Relaxed structures from a DFT study of an adlayer of CH3O on Ni-terminated δ-Ni2Si(100) (axes b < a < c)

They can include metastable forms and reference structures, such as a clean host or a free molecule. Learned potentials proposed many of the starting structures, and made any amorphous part.

A slab (C12H36Ni48O12Si24), relaxed in rev-vdW-DF2 with the first 32 atoms held:
132
Lattice="10.2355 0 0 -0.551 10.2207 0 0 0 25" pbc="T T F"
Ni 0.311 1.679 6
Ni 7.85 4.234 6
Ni 5.154 6.789 6
Ni 2.457 9.344 6
Ni 4.737 0.949 6.646
Ni 2.041 3.504 6.646
Ni 9.58 6.059 6.646
Ni 6.883 8.614 6.646
Si 9.008 0.055 6.872
Si 6.311 2.61 6.872
Si 3.615 5.165 6.872
Si 0.918 7.72 6.872
Si 2.542 1.332 7.232
Si -0.155 3.887 7.232
Si 7.384 6.443 7.232
Si 4.687 8.998 7.232
Ni 8.507 2.226 7.459
Ni 5.81 4.782 7.459
Ni 3.114 7.337 7.459
Ni 0.417 9.892 7.459
Ni 6.777 0.401 8.104
Ni 4.081 2.956 8.104
Ni 1.384 5.511 8.104
Ni 8.923 8.067 8.104
Ni 0.762 2.154 8.508
Ni 8.3 4.709 8.508
Ni 5.604 7.264 8.508
Ni 2.907 9.819 8.508
Ni 9.268 0.329 9.154
Ni 6.571 2.884 9.154
Ni 3.874 5.439 9.154
Ni 1.178 7.994 9.154
Si 7.155 8.891 9.316
Si 4.997 1.226 9.351
Si 2.267 3.798 9.464
Si 9.849 6.285 9.474
Si 6.013 5.045 9.74
Si 8.775 2.509 9.768
Si 3.321 7.608 9.77
Si 0.659 10.056 9.782
Ni 2.768 1.587 9.889
Ni 7.614 6.698 9.914
Ni 4.96 9.273 9.879
Ni 0.083 4.088 10.295
Ni 1.78 5.964 10.435
Ni 7.256 0.833 10.606
Ni 4.47 3.285 10.578
Ni 9.282 8.488 10.57
Ni 2.654 9.558 10.913
Ni 0.457 1.541 10.984
Ni 7.821 4.364 11.12
Ni 5.073 6.969 11.09
Ni 4.875 1.038 11.626
Ni 6.926 8.65 11.554
Ni 2.191 3.365 11.704
Ni 9.383 6.259 11.765
Ni 5.557 4.782 11.98
Ni 8.62 2.341 12.082
Ni 2.646 7.407 12.14
Si 7.107 6.425 12.231
Si 4.712 9.064 12.207
Ni 0.498 9.39 12.188
Si 9.134 0.043 12.314
Si 2.671 1.23 12.299
Si 6.394 2.683 12.384
Ni 1.224 5.365 12.57
Si 3.491 5.31 12.663
Ni 6.804 0.336 13.015
Si 9.327 4.301 13.011
Ni 4.063 2.797 13.287
Si 0.622 7.39 13.321
Ni 8.682 8.192 13.333
O 2.043 0.253 13.543
O 3.852 8.392 13.516
O 9.358 1.261 13.584
O 0.672 3.746 13.575
O 7.317 6.785 13.896
O 6.024 2.834 14.062
O 3.832 5.105 14.321
H 5.302 6.779 14.298
O 8.614 4.414 14.497
H 3.634 10.154 14.636
C 6.217 7.159 14.745
C 3.547 9.069 14.746
C 1.504 0.533 14.847
H 6.177 8.251 14.831
O 6.115 10.153 14.786
C 8.912 1.452 14.94
H 1.25 1.585 14.912
H 7.97 1.991 14.933
H 2.162 3.621 14.935
C 1.125 3.945 14.933
H 6.315 4.727 14.864
O 1.15 7.186 14.898
O 3.632 2.085 15.03
H 2.532 8.797 15.011
H 0.078 10.11 14.982
O 8.978 8.747 15.111
C 6.159 3.698 15.189
H 1.04 5 15.207
H 8.807 0.474 15.403
H 9.247 6.171 15.397
H 3.501 6.841 15.409
H 9.663 2.047 15.465
H 4.244 8.714 15.515
H 2.272 0.308 15.593
H 0.534 3.336 15.626
C 8.784 5.211 15.647
C 3.635 5.77 15.557
H 5.401 1.26 15.726
H 6.378 6.707 15.732
H 7.002 3.364 15.804
H 5.242 3.615 15.769
C 6.211 0.552 15.949
H 2.752 5.377 16.076
H 7.8 5.405 16.097
H 4.514 5.595 16.196
C 1.02 7.569 16.256
C 8.344 8.568 16.343
C 3.38 2.409 16.357
H 9.39 4.686 16.404
H 0.679 8.603 16.359
H 7.312 8.949 16.36
H 7.021 1.09 16.484
H 3.51 3.479 16.614
H 2.345 2.144 16.676
H 2.003 7.46 16.744
H 8.315 7.517 16.688
H 5.276 10.014 16.664
H 0.308 6.91 16.776
H 4.059 1.847 17.036
H 8.911 9.135 17.116

A slab (C12H36Ni48O12Si24), relaxed in rev-vdW-DF2 with the first 32 atoms held:
132
Lattice="10.2355 0 0 -0.551 10.2207 0 0 0 25" pbc="T T F"
Ni 0.311 1.679 6
Ni 7.85 4.234 6
Ni 5.154 6.789 6
Ni 2.457 9.344 6
Ni 4.737 0.949 6.646
Ni 2.041 3.504 6.646
Ni 9.58 6.059 6.646
Ni 6.883 8.614 6.646
Si 9.008 0.055 6.872
Si 6.311 2.61 6.872
Si 3.615 5.165 6.872
Si 0.918 7.72 6.872
Si 2.542 1.332 7.232
Si -0.155 3.887 7.232
Si 7.384 6.443 7.232
Si 4.687 8.998 7.232
Ni 8.507 2.226 7.459
Ni 5.81 4.782 7.459
Ni 3.114 7.337 7.459
Ni 0.417 9.892 7.459
Ni 6.777 0.401 8.104
Ni 4.081 2.956 8.104
Ni 1.384 5.511 8.104
Ni 8.923 8.067 8.104
Ni 0.762 2.154 8.508
Ni 8.3 4.709 8.508
Ni 5.604 7.264 8.508
Ni 2.907 9.819 8.508
Ni 9.268 0.329 9.154
Ni 6.571 2.884 9.154
Ni 3.874 5.439 9.154
Ni 1.178 7.994 9.154
Si 9.823 6.33 9.213
Si 2.311 3.759 9.356
Si 5.009 1.188 9.481
Si 7.114 8.905 9.452
Si 8.776 2.458 9.747
Si 6.045 5.026 9.753
Si 3.371 7.627 9.807
Si 0.606 10.165 9.782
Ni 0.115 4.171 9.879
Ni 7.633 6.718 9.902
Ni 2.808 1.584 9.958
Ni 4.919 9.237 10.048
Ni 7.176 0.794 10.516
Ni 4.529 3.314 10.636
Ni 1.895 5.968 10.64
Ni 9.275 8.556 10.621
Ni 7.949 4.291 10.942
Ni 0.498 1.834 10.984
Ni 5.206 6.81 10.983
Ni 2.426 9.476 10.951
Ni 9.598 6.133 11.43
Ni 2.052 3.621 11.644
Ni 6.933 8.553 11.719
Ni 4.621 0.914 11.839
Si 0.89 7.771 11.821
Ni 8.532 2.082 12.018
Si 6.306 2.567 12.095
Ni 5.829 4.795 12.107
Si 3.637 5.224 12.079
Si -0.151 4.041 12.185
Si 7.429 6.317 12.229
Ni 3.069 7.534 12.241
Ni 0.285 9.926 12.252
Si 2.501 1.495 12.393
Si 8.391 10.114 12.769
Ni 6.777 0.531 12.881
Ni 3.985 3.065 13.145
Ni 1.195 5.669 13.079
Ni 9.256 7.944 13.219
O 9.249 3.34 13.505
O 5.612 8.836 13.509
O 3.186 5.901 13.639
O 5.931 3.347 13.695
Si 4.215 9.865 13.733
O 1.795 0.738 13.752
O 8.108 6.365 13.797
O 3.157 8.569 13.954
O 8.257 0.447 14.303
H 10.006 1.748 14.536
H 0.836 3.189 14.502
H 5.959 7.071 14.455
C 10.04 2.83 14.589
C 6.128 8.127 14.646
H 1.189 8.771 14.589
H 7.199 8.328 14.74
O 3.157 3.223 14.83
H 4.824 5.296 14.756
O 0.422 5.588 14.784
C 6.518 2.935 14.943
H 7.602 2.994 14.851
H 6.802 5.264 14.932
C 3.893 5.86 14.886
C 2.122 8.315 14.915
O 9.397 8.716 14.943
C 7.782 5.738 15.031
H 1.952 7.241 14.961
H 6.192 1.911 15.14
C 1.793 0.816 15.189
H 4.104 6.883 15.2
O 4.928 0.232 15.297
H 8.554 4.998 15.258
H 1.03 0.114 15.537
H 1.586 1.832 15.514
H 9.609 3.176 15.541
H 2.779 0.545 15.562
H 3.266 5.361 15.618
H 5.611 8.417 15.564
C 8.329 0.416 15.729
H 6.165 3.594 15.744
H 7.741 6.487 15.832
H 2.417 8.684 15.902
H 1.581 4.337 15.993
C 0.937 5.228 16.029
H 9.365 0.52 16.068
H 7.742 1.256 16.123
C 3.68 3.015 16.105
H 9.818 7.04 16.101
H 7.373 9.704 16.134
H 4.371 2.166 16.165
C 9.575 8.103 16.183
H 4.218 3.9 16.515
H 1.515 6.041 16.526
H 0.095 4.997 16.722
C 4.327 10.022 16.651
H 2.853 2.811 16.824
H 8.668 8.2 16.823
H 0.166 8.592 16.75
H 4.253 8.929 16.76
H 5.792 0.14 17.166
H 4.01 0.254 17.16

A slab (C12H36Ni48O12Si24), relaxed in rev-vdW-DF2 with the first 32 atoms held:
132
Lattice="10.2355 0 0 -0.551 10.2207 0 0 0 25" pbc="T T F"
Ni 0.311 1.679 6
Ni 7.85 4.234 6
Ni 5.154 6.789 6
Ni 2.457 9.344 6
Ni 4.737 0.949 6.646
Ni 2.041 3.504 6.646
Ni 9.58 6.059 6.646
Ni 6.883 8.614 6.646
Si 9.008 0.055 6.872
Si 6.311 2.61 6.872
Si 3.615 5.165 6.872
Si 0.918 7.72 6.872
Si 2.542 1.332 7.232
Si -0.155 3.887 7.232
Si 7.384 6.443 7.232
Si 4.687 8.998 7.232
Ni 8.507 2.226 7.459
Ni 5.81 4.782 7.459
Ni 3.114 7.337 7.459
Ni 0.417 9.892 7.459
Ni 6.777 0.401 8.104
Ni 4.081 2.956 8.104
Ni 1.384 5.511 8.104
Ni 8.923 8.067 8.104
Ni 0.762 2.154 8.508
Ni 8.3 4.709 8.508
Ni 5.604 7.264 8.508
Ni 2.907 9.819 8.508
Ni 9.268 0.329 9.154
Ni 6.571 2.884 9.154
Ni 3.874 5.439 9.154
Ni 1.178 7.994 9.154
Si 2.298 3.765 9.301
Si 5.028 1.208 9.387
Si 9.811 6.354 9.387
Si 7.103 8.885 9.493
Si 8.777 2.425 9.739
Si 3.372 7.616 9.72
Si 6.07 5.064 9.773
Si 0.625 10.146 9.784
Ni 2.851 1.615 9.904
Ni 0.086 4.161 9.861
Ni 7.618 6.7 9.971
Ni 4.88 9.265 10.039
Ni 7.185 0.793 10.578
Ni 1.793 5.895 10.557
Ni 4.606 3.434 10.721
Ni 9.201 8.539 10.667
Ni 0.554 1.844 10.92
Ni 7.938 4.177 10.898
Ni 5.245 6.892 11.001
Ni 2.492 9.547 11.019
Ni 2.149 3.57 11.563
Ni 9.456 6.047 11.602
Ni 4.779 1.025 11.698
Si 0.887 7.739 11.768
Ni 6.631 8.75 11.837
Ni 8.633 1.998 12.019
Ni 3.05 7.319 11.965
Si 6.425 2.713 12.1
Si -0.048 3.95 12.149
Si 3.699 5.18 12.122
Ni 6.011 5.064 12.194
Ni 0.265 9.945 12.177
Si 2.584 1.427 12.314
Si 8.338 9.984 12.729
Si 4.608 9.321 12.871
Ni 1.284 5.593 13.022
Ni 6.819 0.724 13.131
Ni 4.027 2.894 13.187
Si 6.669 7.024 13.201
Ni 9.446 8.004 13.224
O 8.27 6.357 13.442
O 9.425 3.229 13.501
O 1.691 0.818 13.634
O 6.271 3.58 13.646
O 3.714 8.061 13.618
O 3.536 4.737 13.815
O 8.45 0.428 14.294
H 1.862 8.715 14.285
O 4.916 10.164 14.355
H 0.964 3.167 14.583
C -0.084 2.854 14.674
H 9.52 5.314 14.664
C 8.512 5.71 14.713
H 4.406 6.384 14.678
C 2.716 8.142 14.654
H 10.076 1.779 14.776
H 7.782 2.783 14.842
H 7.771 4.929 14.842
O 6.283 7.462 14.773
O 4.079 2.13 14.904
C 6.725 3.039 14.903
C 4.16 5.358 14.937
O 1.177 5.645 14.878
H 2.37 7.125 14.852
C 1.849 0.59 15.04
H 6.092 2.173 15.121
O 9.469 8.406 15.056
H 5.073 4.817 15.186
H 2.87 0.295 15.26
H 0.574 10.035 15.296
H 9.693 3.348 15.544
H 8.462 6.461 15.498
H 1.644 1.513 15.591
H 3.141 8.581 15.558
C 8.507 0.233 15.706
H 6.562 3.779 15.7
H 3.473 5.331 15.788
C 4.881 10.076 15.774
H 7.528 9.486 15.984
H 9.544 0.276 16.05
C 6.263 7.011 16.115
H 5.289 9.122 16.113
H 3.857 10.204 16.141
H 6.02 0.671 16.206
H 7.952 1.057 16.178
C 3.78 2.642 16.153
H 2.924 3.335 16.162
C 1.07 5.248 16.195
H 6.485 5.943 16.224
H 0.918 7.91 16.201
C -0.165 8.123 16.267
H 1.448 4.224 16.384
H 4.632 3.178 16.631
H 0.025 5.264 16.578
H 5.264 7.189 16.55
H 7.006 7.575 16.704
H 9.616 7.255 16.791
H 3.512 1.815 16.854
H 1.647 5.932 16.858
H -0.271 8.986 16.968

A slab (C13H39Ni48O13Si24), relaxed in rev-vdW-DF2 with the first 32 atoms held:
137
Lattice="10.2355 0 0 -0.551 10.2207 0 0 0 25" pbc="T T F"
Ni 0.311 1.679 6
Ni 7.85 4.234 6
Ni 5.154 6.789 6
Ni 2.457 9.344 6
Ni 4.737 0.949 6.646
Ni 2.041 3.504 6.646
Ni 9.58 6.059 6.646
Ni 6.883 8.614 6.646
Si 9.008 0.055 6.872
Si 6.311 2.61 6.872
Si 3.615 5.165 6.872
Si 0.918 7.72 6.872
Si 2.542 1.332 7.232
Si -0.155 3.887 7.232
Si 7.384 6.443 7.232
Si 4.687 8.998 7.232
Ni 8.507 2.226 7.459
Ni 5.81 4.782 7.459
Ni 3.114 7.337 7.459
Ni 0.417 9.892 7.459
Ni 6.777 0.401 8.104
Ni 4.081 2.956 8.104
Ni 1.384 5.511 8.104
Ni 8.923 8.067 8.104
Ni 0.762 2.154 8.508
Ni 8.3 4.709 8.508
Ni 5.604 7.264 8.508
Ni 2.907 9.819 8.508
Ni 9.268 0.329 9.154
Ni 6.571 2.884 9.154
Ni 3.874 5.439 9.154
Ni 1.178 7.994 9.154
Si 5.011 1.209 9.341
Si 2.289 3.778 9.275
Si 9.813 6.333 9.399
Si 7.133 8.859 9.47
Si 8.756 2.479 9.736
Si 0.661 10.162 9.73
Si 6.077 5.074 9.768
Si 3.354 7.593 9.756
Ni 2.828 1.618 9.874
Ni 0.107 4.164 9.927
Ni 7.626 6.687 10.045
Ni 4.927 9.261 9.98
Ni 7.206 0.769 10.647
Ni 1.842 5.933 10.644
Ni 9.297 8.469 10.556
Ni 4.55 3.484 10.682
Ni 0.443 1.813 10.934
Ni 7.962 4.299 10.95
Ni 5.211 6.919 10.977
Ni 2.551 9.476 10.95
Ni 2.077 3.576 11.511
Ni 4.726 1.007 11.624
Ni 9.561 6.035 11.645
Ni 6.898 8.634 11.755
Si 0.883 7.692 11.932
Ni 8.538 2.281 12.028
Si 6.312 2.665 11.955
Ni 0.35 9.867 12.022
Si 3.692 5.225 12.074
Ni 3.087 7.393 12.149
Si 8.98 0.049 12.18
Si 2.506 1.416 12.185
Ni 5.979 5.048 12.213
Si -0.056 3.936 12.37
Si 4.699 9.132 12.375
Ni 3.955 2.806 13.103
Ni 9.198 8.14 13.069
Ni 6.624 0.524 13.189
Ni 1.37 5.874 13.237
O 1.673 0.709 13.504
O 5.928 3.43 13.514
O 8.58 0.921 13.69
O 3.137 4.705 13.664
O 7.213 7.774 13.712
O 4.142 8.189 13.696
Si 6.925 6.105 13.942
O -0.173 3.485 13.97
H 3.47 0.135 14.334
H 7.82 3.44 14.344
H 1.593 9.1 14.309
O 8.434 5.638 14.455
C 1.857 10.146 14.466
O 9.695 8.957 14.647
C 6.79 3.243 14.655
O 3.438 2.244 14.811
H 1.552 2.642 14.812
H 7.446 9.462 14.817
H 0.031 1.124 14.869
O 5.868 0.53 14.964
C 9.186 1.152 14.982
H 6.642 2.218 14.982
C 0.781 3.39 15.027
H 4.642 4.48 15.049
C 3.677 4.962 14.968
C 7.036 8.48 14.968
H 1.25 4.363 15.15
H 3.766 6.033 15.088
O 1.274 6.488 15.072
C 3.797 8.288 15.096
H 2.765 7.948 15.198
H 5.981 8.534 15.189
H 8.838 2.121 15.337
O 6.031 6.139 15.331
H 6.478 3.941 15.435
H 3.943 9.313 15.435
H 2.101 0.238 15.473
H 4.464 7.624 15.649
H 8.872 0.384 15.687
H 3.002 4.535 15.702
C 8.785 5.324 15.794
H 7.581 7.968 15.764
H 9.865 5.402 15.854
H 0.249 3.138 15.955
C -0.412 8.604 15.974
C 3.807 2.268 16.136
H 8.48 4.301 16.069
H 9.554 7.563 16.189
C 6.305 0.47 16.287
H 0.629 8.746 16.324
H 4.788 2.736 16.353
C 1.574 6.294 16.424
H 8.341 6.023 16.515
H 6.615 10.024 16.486
H 3.841 1.241 16.556
H 9.187 9.248 16.628
H 6.599 1.462 16.697
H 3.052 2.825 16.745
C 5.921 6.013 16.724
H 2.574 6.677 16.712
H 1.548 5.237 16.765
H 5.487 0.097 16.94
H 4.853 5.988 17.003
H 6.385 5.087 17.104
H 0.852 6.827 17.071
H 6.387 6.874 17.238

A slab (C13H39Ni48O13Si24), relaxed in rev-vdW-DF2 with the first 32 atoms held:
137
Lattice="10.2355 0 0 -0.551 10.2207 0 0 0 25" pbc="T T F"
Ni 0.311 1.679 6
Ni 7.85 4.234 6
Ni 5.154 6.789 6
Ni 2.457 9.344 6
Ni 4.737 0.949 6.646
Ni 2.041 3.504 6.646
Ni 9.58 6.059 6.646
Ni 6.883 8.614 6.646
Si 9.008 0.055 6.872
Si 6.311 2.61 6.872
Si 3.615 5.165 6.872
Si 0.918 7.72 6.872
Si 2.542 1.332 7.232
Si -0.155 3.887 7.232
Si 7.384 6.443 7.232
Si 4.687 8.998 7.232
Ni 8.507 2.226 7.459
Ni 5.81 4.782 7.459
Ni 3.114 7.337 7.459
Ni 0.417 9.892 7.459
Ni 6.777 0.401 8.104
Ni 4.081 2.956 8.104
Ni 1.384 5.511 8.104
Ni 8.923 8.067 8.104
Ni 0.762 2.154 8.508
Ni 8.3 4.709 8.508
Ni 5.604 7.264 8.508
Ni 2.907 9.819 8.508
Ni 9.268 0.329 9.154
Ni 6.571 2.884 9.154
Ni 3.874 5.439 9.154
Ni 1.178 7.994 9.154
Si 4.992 1.228 9.333
Si 2.294 3.768 9.298
Si 9.825 6.324 9.413
Si 7.14 8.866 9.436
Si 8.769 2.487 9.729
Si 3.366 7.601 9.723
Si 0.653 10.15 9.74
Si 6.084 5.074 9.762
Ni 2.806 1.604 9.906
Ni 0.114 4.137 9.943
Ni 4.921 9.278 9.913
Ni 7.654 6.711 9.996
Ni 7.196 0.8 10.614
Ni 1.846 5.868 10.63
Ni 9.326 8.541 10.629
Ni 4.533 3.47 10.673
Ni 7.971 4.361 10.942
Ni 5.293 6.94 10.925
Ni 0.444 1.688 11.006
Ni 2.492 9.5 10.981
Ni 2.058 3.492 11.543
Ni 4.672 1.036 11.613
Ni 9.555 6.103 11.668
Ni 6.95 8.695 11.712
Si 0.952 7.733 11.79
Si 6.294 2.687 11.929
Ni 8.526 2.355 11.998
Ni 3.16 7.345 12
Si 9.025 0.137 12.079
Si 3.66 5.147 12.071
Ni 5.946 5.08 12.203
Si 4.759 9.154 12.208
Si 2.469 1.349 12.349
Ni 0.331 9.771 12.343
Si -0.076 3.982 12.363
Ni 6.598 0.585 13.091
Ni 3.896 2.792 13.204
Ni 1.357 5.92 13.164
O 5.908 3.476 13.455
O 4.232 8.141 13.505
O 8.507 1.001 13.601
O 7.208 7.866 13.569
O 2.973 4.948 13.692
O 1.699 0.713 13.76
Si 6.89 6.237 13.891
Ni 0.017 7.752 13.889
O -0.133 3.64 13.999
H 7.699 3.617 14.443
O 8.353 5.729 14.512
H 2.423 8.301 14.487
H 1.742 2.962 14.608
C 3.454 8.665 14.591
H 3.52 9.749 14.563
C 6.668 3.332 14.666
H 7.458 9.553 14.688
O 5.758 0.562 14.784
C 7.028 8.578 14.811
C 8.999 1.278 14.927
H 10.04 0.977 14.962
H 6.571 2.298 14.979
C 0.85 3.46 14.999
C 3.526 5.345 14.952
H 3.619 6.426 14.979
O 0.788 6.455 14.984
H 5.965 8.636 15.033
C 2.122 0.545 15.124
H 8.868 2.338 15.118
O 4.025 2.717 15.091
H 4.486 4.865 15.056
O 9.677 9.004 15.118
H 3.137 0.931 15.207
O 5.945 6.299 15.244
H 6.223 3.988 15.418
H 1.131 4.43 15.402
H 1.486 9.718 15.395
H 3.896 8.319 15.539
H 7.569 8.062 15.608
H 8.419 0.707 15.655
H 2.869 4.983 15.736
H 1.462 1.122 15.782
H 0.412 2.87 15.817
C 8.566 5.431 15.885
H 9.55 4.978 15.99
C 5.996 0.477 16.145
H 7.822 4.725 16.282
C 1.221 6.657 16.313
C 3.666 2.761 16.422
H 2.036 7.395 16.407
H 6.292 10.042 16.447
H 8.532 6.341 16.503
C 9.646 9.046 16.501
H 6.191 1.467 16.616
H 2.626 3.106 16.619
C 5.774 6.422 16.626
H 5.1 0.062 16.66
H 1.569 5.708 16.755
H 4.718 6.666 16.845
H 9.128 9.973 16.828
H 3.757 1.778 16.932
H 0.38 6.984 16.934
H 4.334 3.46 16.979
H 9.083 8.213 16.977
H 0.41 9.081 16.986
H 6.398 7.227 17.052
H 6.011 5.482 17.154

A slab (C13H39Ni48O13Si24), relaxed in rev-vdW-DF2 with the first 32 atoms held:
137
Lattice="10.2355 0 0 -0.551 10.2207 0 0 0 25" pbc="T T F"
Ni 0.311 1.679 6
Ni 7.85 4.234 6
Ni 5.154 6.789 6
Ni 2.457 9.344 6
Ni 4.737 0.949 6.646
Ni 2.041 3.504 6.646
Ni 9.58 6.059 6.646
Ni 6.883 8.614 6.646
Si 9.008 0.055 6.872
Si 6.311 2.61 6.872
Si 3.615 5.165 6.872
Si 0.918 7.72 6.872
Si 2.542 1.332 7.232
Si -0.155 3.887 7.232
Si 7.384 6.443 7.232
Si 4.687 8.998 7.232
Ni 8.507 2.226 7.459
Ni 5.81 4.782 7.459
Ni 3.114 7.337 7.459
Ni 0.417 9.892 7.459
Ni 6.777 0.401 8.104
Ni 4.081 2.956 8.104
Ni 1.384 5.511 8.104
Ni 8.923 8.067 8.104
Ni 0.762 2.154 8.508
Ni 8.3 4.709 8.508
Ni 5.604 7.264 8.508
Ni 2.907 9.819 8.508
Ni 9.268 0.329 9.154
Ni 6.571 2.884 9.154
Ni 3.874 5.439 9.154
Ni 1.178 7.994 9.154
Si 5.01 1.206 9.308
Si 2.293 3.793 9.351
Si 9.814 6.341 9.437
Si 7.133 8.854 9.474
Si 8.768 2.478 9.734
Si 3.355 7.593 9.734
Si 0.649 10.175 9.728
Si 6.075 5.065 9.769
Ni 2.834 1.634 9.868
Ni 0.106 4.177 9.948
Ni 7.623 6.68 10.05
Ni 4.924 9.248 9.969
Ni 1.818 5.942 10.619
Ni 9.272 8.48 10.601
Ni 7.208 0.755 10.652
Ni 4.555 3.473 10.669
Ni 0.515 1.88 10.93
Ni 2.533 9.521 10.928
Ni 7.972 4.29 10.957
Ni 5.19 6.866 10.981
Ni 4.727 1.041 11.568
Ni 2.104 3.666 11.639
Ni 9.539 6.067 11.705
Ni 6.845 8.611 11.761
Si 6.368 2.654 11.936
Si 0.858 7.715 11.933
Ni 8.596 2.234 11.997
Ni 3.046 7.402 12.034
Ni 0.338 9.918 12.016
Si 2.535 1.485 12.191
Ni 5.953 4.989 12.199
Si 8.395 10.206 12.211
Si 3.703 5.193 12.275
Si 4.662 9.187 12.321
Si -0.055 3.982 12.4
Ni 4.047 2.85 13.107
Ni 6.549 0.54 13.188
Ni 1.396 5.828 13.245
Ni 9.299 8.209 13.197
O 1.684 0.75 13.484
O 5.991 3.371 13.533
O 3.939 8.299 13.56
O 8.498 0.843 13.71
O 7.051 7.798 13.697
O 9.911 3.364 13.936
O 3.307 5.529 13.918
Si 6.824 6.126 13.883
O 8.336 5.604 14.313
H 3.431 0.105 14.401
H 1.479 9.16 14.37
H 7.826 3.415 14.491
C 1.801 10.195 14.496
O 3.384 2.319 14.739
C 6.782 3.195 14.73
H 1.403 2.526 14.772
H 7.113 9.503 14.777
O 5.697 0.503 14.93
H -0.037 0.981 14.859
C 9.119 0.995 14.996
H 6.63 2.166 15.042
C 0.646 3.286 14.98
O 0.987 6.402 15.044
H 2.616 7.751 15.018
C 3.647 8.11 14.951
C 6.833 8.482 14.951
O 9.435 8.549 14.981
H 1.127 4.261 15.057
H 4.517 4.412 15.155
C 3.577 4.951 15.19
H 5.787 8.433 15.214
O 5.954 6.066 15.296
H 4.32 7.339 15.316
H 8.786 1.941 15.422
H 2.781 4.266 15.444
H 2.031 0.351 15.473
H 6.399 3.884 15.485
H 3.799 9.051 15.484
H 8.825 0.173 15.644
H 9.66 4.992 15.728
C 8.693 5.471 15.685
H 7.471 8.055 15.727
H 0.133 3.072 15.93
H 3.629 5.746 15.931
C 3.719 2.258 16.08
H 7.971 4.85 16.233
H 8.776 6.455 16.159
C -0.223 8.805 16.207
C 6.112 0.418 16.261
H 0.836 8.518 16.279
H 3.752 1.211 16.426
H 4.686 2.72 16.353
C 1.278 6.194 16.39
H -0.277 9.875 16.502
H 6.467 10.034 16.456
H 6.32 1.409 16.721
H 2.938 2.764 16.696
H 1.522 5.151 16.677
C 5.955 6.166 16.702
H 2.127 6.816 16.752
H 4.761 10.178 16.88
H 0.414 6.473 17.022
H 5.112 6.801 17.028
H 9.471 8.245 17.005
H 6.877 6.608 17.102
H 5.817 5.168 17.157

A slab (C13H39Ni48O13Si24), relaxed in rev-vdW-DF2 with the first 32 atoms held:
137
Lattice="10.2355 0 0 -0.551 10.2207 0 0 0 25" pbc="T T F"
Ni 0.311 1.679 6
Ni 7.85 4.234 6
Ni 5.154 6.789 6
Ni 2.457 9.344 6
Ni 4.737 0.949 6.646
Ni 2.041 3.504 6.646
Ni 9.58 6.059 6.646
Ni 6.883 8.614 6.646
Si 9.008 0.055 6.872
Si 6.311 2.61 6.872
Si 3.615 5.165 6.872
Si 0.918 7.72 6.872
Si 2.542 1.332 7.232
Si -0.155 3.887 7.232
Si 7.384 6.443 7.232
Si 4.687 8.998 7.232
Ni 8.507 2.226 7.459
Ni 5.81 4.782 7.459
Ni 3.114 7.337 7.459
Ni 0.417 9.892 7.459
Ni 6.777 0.401 8.104
Ni 4.081 2.956 8.104
Ni 1.384 5.511 8.104
Ni 8.923 8.067 8.104
Ni 0.762 2.154 8.508
Ni 8.3 4.709 8.508
Ni 5.604 7.264 8.508
Ni 2.907 9.819 8.508
Ni 9.268 0.329 9.154
Ni 6.571 2.884 9.154
Ni 3.874 5.439 9.154
Ni 1.178 7.994 9.154
Si 5.005 1.221 9.319
Si 2.291 3.784 9.266
Si 7.147 8.851 9.383
Si 9.807 6.327 9.537
Si 8.792 2.482 9.705
Si 6.048 5.113 9.752
Si 3.323 7.617 9.752
Si 0.687 10.117 9.761
Ni 2.827 1.621 9.881
Ni 4.948 9.275 9.924
Ni 0.118 4.142 9.965
Ni 7.604 6.696 10.076
Ni 7.212 0.833 10.579
Ni 1.854 5.979 10.626
Ni 9.351 8.466 10.637
Ni 4.568 3.487 10.669
Ni 7.857 4.228 10.878
Ni 2.629 9.516 10.949
Ni 0.517 1.693 11.006
Ni 5.051 6.979 11.051
Ni 2.15 3.588 11.502
Ni 4.782 1.061 11.604
Ni 6.871 8.743 11.623
Ni 9.442 5.785 11.785
Si 9.136 0.08 11.875
Ni 8.583 2.304 12.007
Si 6.345 2.699 11.99
Ni 5.918 5.054 12.143
Si 3.672 5.301 12.129
Si 0.618 7.474 12.09
Si 2.615 1.459 12.199
Ni 2.846 7.487 12.345
Si 4.68 9.164 12.32
Ni 0.49 9.672 12.277
Si 0.028 3.705 12.391
Ni 6.706 0.578 13.072
Ni 4.057 2.898 13.12
Ni 1.395 5.558 13.088
O 8.713 0.866 13.438
O 6.951 7.943 13.45
O 1.911 0.685 13.554
O 6.076 3.504 13.552
Si 6.864 6.287 13.688
O 4.113 8.361 13.709
O 3.204 4.953 13.778
O 8.487 5.868 13.877
O 0.363 3.986 14.037
H 8.786 8.633 14.092
H 8.04 3.56 14.22
Ni 0.962 7.813 14.311
H 0.161 1.59 14.362
H 3.77 0.49 14.457
C 7.757 8.573 14.455
C 2.735 0.187 14.621
C 9.481 1.079 14.643
C 7.036 3.361 14.62
H 2.107 9.313 14.622
H 7.32 9.543 14.636
O 6.176 0.623 14.913
O 3.52 2.564 14.878
H 6.941 2.337 14.974
H 9.748 0.113 15.088
H 4.754 4.604 15.072
C 3.831 5.173 15.053
H -0.12 5.863 15.122
C 4.263 8.469 15.143
H 1.619 2.796 15.21
C 9.036 5.801 15.208
H 4.032 6.227 15.171
O 6.311 6.213 15.232
H 8.873 1.687 15.317
C 0.821 3.541 15.324
H 6.784 4.077 15.402
H 7.733 8.009 15.387
H 5.256 8.109 15.414
H 4.175 9.509 15.441
O 1.746 6.658 15.521
H 2.358 0.595 15.56
H 3.473 7.858 15.59
O -0.046 8.724 15.637
H 8.752 4.858 15.695
H 1.226 4.419 15.83
H 3.164 4.811 15.833
H 8.715 6.643 15.826
H -0.032 3.165 15.906
C 4.095 2.411 16.123
C 6.676 0.5 16.21
H 5.085 2.89 16.246
H 7.084 10.175 16.311
H 4.218 1.347 16.411
C 6.316 6.199 16.629
H 6.836 1.49 16.694
C 0.355 9.284 16.847
H 0.569 0.125 16.915
H 3.427 2.871 16.891
C 1.51 6.572 16.897
H 5.398 10.184 16.859
H 6.834 5.309 17.028
H 5.275 6.183 16.999
H 6.81 7.098 17.04
H 1.45 9.304 17.007
H 0.435 6.556 17.163
H 1.957 5.63 17.279
H 1.985 7.393 17.466
H -0.09 8.751 17.713
